Relaxed surfaces of BCo8Pt16P3 (Pmm2)

Miller indices refer to the conventional cell with roughly a = 7.7 Å, b = 6.7 Å, c = 7.7 Å. A slab's termination, or an adsorbate's site, needn't be the most stable one. Unless it was free, the lattice is the bulk crystal's, which may come from another functional.

A (010) slab (2 B, 16 Co, 6 P and 32 Pt atoms, net moment 39 μB), relaxed in r2SCAN with the first 28 atoms held:
56
Lattice="7.704 0 0 0 7.6972 0 0 0 26.2932" pbc="T T F"
P 3.806 0 6.036
P 0.025 3.849 6.037
P 3.828 3.849 5.963
Pt 5.844 0 7.224
Pt 1.887 0 7.345
Pt 0.01 1.916 7.35
Pt 3.852 1.941 7.316
Pt 5.772 3.849 7.274
Pt 0.01 5.781 7.35
Pt 3.852 5.756 7.316
Pt 1.938 3.849 7.358
Co 0.123 0 9.221
Co 3.767 0 9.221
B 5.811 0 9.221
Co 1.891 1.878 9.221
Co 5.78 2.045 9.221
Co 3.876 3.849 9.221
Co 7.69 3.849 9.221
Co 5.78 5.652 9.221
Co 1.891 5.819 9.221
Pt 1.888 0 11.12
Pt 0.013 1.914 11.122
Pt 3.838 1.935 11.092
Pt 1.93 3.849 11.059
Pt 5.778 3.849 11.121
Pt 0.013 5.783 11.122
Pt 3.838 5.762 11.092
Pt 5.825 0 11.212
P 3.84 0 12.582
P 0.014 3.849 12.582
P 3.827 3.849 12.575
Pt 1.889 0 13.983
Pt 5.812 0 14.017
Pt 0 1.909 14.027
Pt 3.839 1.938 14.048
Pt 5.77 3.849 14.026
Pt 0 5.788 14.027
Pt 3.839 5.759 14.048
Pt 1.919 3.849 14.066
Co 0.143 0 15.897
Co 3.74 0 15.933
Co 1.904 1.886 15.9
Co 7.691 3.849 15.94
Co 1.904 5.811 15.9
B 5.807 0 16.035
Co 5.776 2.055 15.952
Co 3.846 3.849 15.97
Co 5.776 5.643 15.952
Pt 1.904 3.849 17.634
Pt 1.919 0 17.707
Pt 0.004 1.927 17.683
Pt 3.823 1.943 17.684
Pt 5.777 3.849 17.737
Pt 0.004 5.771 17.683
Pt 3.823 5.754 17.684
Pt 5.758 0 17.954

A (010) slab (2 B, 16 Co, 6 P and 32 Pt atoms, net moment 39 μB), relaxed in r2SCAN with the first 28 atoms held:
56
Lattice="7.704 0 0 0 7.6972 0 0 0 26.2932" pbc="T T F"
Pt 5.77 0 5.884
Pt 5.781 3.849 6.045
Pt 1.917 0 6.069
Pt 0.008 1.932 6.09
Pt 3.831 1.94 6.097
Pt 1.913 3.849 6.134
Pt 0.008 5.765 6.09
Pt 3.831 5.757 6.097
Co 3.738 0 7.846
B 5.79 0 7.816
Co 5.787 2.053 7.834
Co 3.853 3.849 7.806
Co 7.698 3.849 7.835
Co 5.787 5.644 7.834
Co 0.123 0 7.878
Co 1.905 1.889 7.866
Co 1.905 5.808 7.866
Pt 3.838 1.935 9.722
Pt 1.93 3.849 9.69
Pt 3.838 5.762 9.722
Pt 1.888 0 9.751
Pt 5.825 0 9.842
Pt 0.013 1.914 9.752
Pt 5.778 3.849 9.752
Pt 0.013 5.783 9.752
P 3.807 0 11.212
P 0.026 3.849 11.212
P 3.837 3.849 11.212
Pt 5.798 0 12.605
Pt 1.887 0 12.665
Pt 0.003 1.905 12.65
Pt 3.834 1.939 12.705
Pt 1.917 3.849 12.725
Pt 5.778 3.849 12.661
Pt 0.003 5.792 12.65
Pt 3.834 5.758 12.705
Co 0.064 0 14.523
Co 3.888 3.849 14.548
Co 7.668 3.849 14.527
Co 3.736 0 14.562
B 5.76 0 14.625
Co 1.876 1.898 14.564
Co 5.782 2.053 14.595
Co 5.782 5.644 14.595
Co 1.876 5.799 14.564
Pt 1.86 0 16.413
Pt 7.7 1.919 16.432
Pt 1.926 3.849 16.411
Pt 7.7 5.778 16.432
Pt 3.837 1.94 16.471
Pt 5.759 3.849 16.529
Pt 3.837 5.757 16.471
Pt 5.83 0 16.609
P 0.021 3.849 17.748
P 3.762 0 17.751
P 3.806 3.849 17.823

A (010) slab with H2O added as an adsorbate (2 B, 16 Co, 2 H, 1 O, 6 P and 32 Pt atoms, net moment 39.2 μB), relaxed in r2SCAN with the first 28 atoms held:
59
Lattice="0 7.6972 0 -7.704 0 0 0 0 26.2932" pbc="T T F"
Pt -1.934 0 5.884
Pt -1.923 3.849 6.045
Pt -5.787 0 6.069
Pt -7.696 1.932 6.09
Pt -3.873 1.94 6.097
Pt -5.791 3.849 6.134
Pt -7.696 5.765 6.09
Pt -3.873 5.757 6.097
Co -3.966 0 7.846
B -1.914 0 7.816
Co -1.917 2.053 7.834
Co -3.851 3.849 7.806
Co -0.006 3.849 7.835
Co -1.917 5.644 7.834
Co -7.581 0 7.878
Co -5.799 1.889 7.866
Co -5.799 5.808 7.866
Pt -3.866 1.935 9.722
Pt -5.774 3.849 9.69
Pt -3.866 5.762 9.722
Pt -5.816 0 9.751
Pt -1.879 0 9.842
Pt -7.691 1.914 9.752
Pt -1.926 3.849 9.752
Pt -7.691 5.783 9.752
P -3.897 0 11.212
P -7.678 3.849 11.212
P -3.867 3.849 11.212
Pt -1.925 0.003 12.643
Pt -0.005 1.903 12.649
Pt -0.006 5.796 12.643
Pt -5.819 0.002 12.653
Pt -3.878 1.94 12.694
Pt -5.789 3.85 12.711
Pt -1.931 3.847 12.661
Pt -3.872 5.761 12.698
Co -5.824 1.907 14.548
Co -3.817 3.847 14.542
Co -0.03 3.848 14.505
Co -5.827 5.795 14.544
Co -7.629 7.696 14.509
Co -3.945 0.014 14.557
Co -1.93 2.052 14.595
Co -1.927 5.624 14.588
B -1.907 7.68 14.685
Pt -5.85 0.001 16.393
Pt -7.701 1.933 16.398
Pt -5.776 3.852 16.394
Pt -0.001 5.769 16.394
Pt -3.879 1.934 16.484
Pt -1.949 3.846 16.525
Pt -3.872 5.768 16.463
Pt -1.863 0.008 16.663
P -7.68 3.852 17.738
P -3.898 3.858 17.812
P -4.003 7.694 17.766
O -1.056 0.006 19.021
H -0.457 0.764 18.972
H -0.471 6.935 18.971

A (010) slab with NH3 added as an adsorbate (2 B, 16 Co, 3 H, 1 N, 6 P and 32 Pt atoms, net moment 38.9 μB), relaxed in r2SCAN with the first 28 atoms held:
60
Lattice="0 7.6972 0 -7.704 0 0 0 0 26.2932" pbc="T T F"
P -3.898 0 6.036
P -7.679 3.849 6.037
P -3.876 3.849 5.963
Pt -1.86 0 7.224
Pt -5.817 0 7.345
Pt -7.694 1.916 7.35
Pt -3.852 1.941 7.316
Pt -1.932 3.849 7.274
Pt -7.694 5.781 7.35
Pt -3.852 5.756 7.316
Pt -5.766 3.849 7.358
Co -7.581 0 9.221
Co -3.937 0 9.221
B -1.893 0 9.221
Co -5.813 1.878 9.221
Co -1.924 2.045 9.221
Co -3.828 3.849 9.221
Co -0.014 3.849 9.221
Co -1.924 5.652 9.221
Co -5.813 5.819 9.221
Pt -5.816 0 11.12
Pt -7.691 1.914 11.122
Pt -3.866 1.935 11.092
Pt -5.774 3.849 11.059
Pt -1.926 3.849 11.121
Pt -7.691 5.783 11.122
Pt -3.866 5.762 11.092
Pt -1.879 0 11.212
P -3.884 3.842 12.583
P -7.685 3.854 12.582
P -3.862 7.696 12.585
Pt -5.82 0 13.986
Pt -0.001 1.907 13.997
Pt -1.942 3.862 14.01
Pt -3.88 5.762 14.047
Pt 0 5.789 14.034
Pt -1.899 7.684 14.032
Pt -3.866 1.925 14.057
Pt -5.787 3.84 14.078
Co -7.581 0.015 15.895
Co -5.839 1.88 15.894
Co -1.884 2.129 15.923
Co -0.06 3.827 15.948
Co -5.811 5.776 15.905
Co -3.962 7.653 15.944
B -1.897 0.111 16.05
Co -3.824 3.84 15.974
Co -1.941 5.639 15.954
Pt -3.881 1.886 17.649
Pt -5.806 3.813 17.622
Pt -0.004 1.891 17.705
Pt -3.926 5.739 17.692
Pt -7.69 5.761 17.684
Pt -5.805 7.684 17.692
Pt -1.933 3.842 17.806
Pt -1.965 7.619 17.962
N -1.956 3.807 20.049
H -1.945 2.845 20.364
H -2.793 4.264 20.388
H -1.139 4.287 20.405
